Relaxed crystal structures

SnO2 (I-42d), relaxed in r2SCAN:
{"group": "I-42d", "cell": {"a": 5.786, "c": 8.017}, "sites": [["Sn", "4a", 0, 0, 0], ["O", "8d", 0.1424, 0.25, 0.125]]}

PbSnO4 (I-4m2), relaxed in r2SCAN:
{"group": "I-4m2", "cell": {"a": 4.091, "c": 10.571}, "sites": [["Pb", "2a", 0, 0, 0], ["Sn", "2c", 0, 0.5, 0.25], ["O", "4e", 0, 0, 0.2096], ["O", "4f", 0, 0.5, 0.0556]]}

PbO2 (I-42d), relaxed in r2SCAN:
{"group": "I-42d", "cell": {"a": 6.176, "c": 6.62}, "sites": [["Pb", "4a", 0, 0, 0], ["O", "8d", 0.1787, 0.25, 0.125]]}
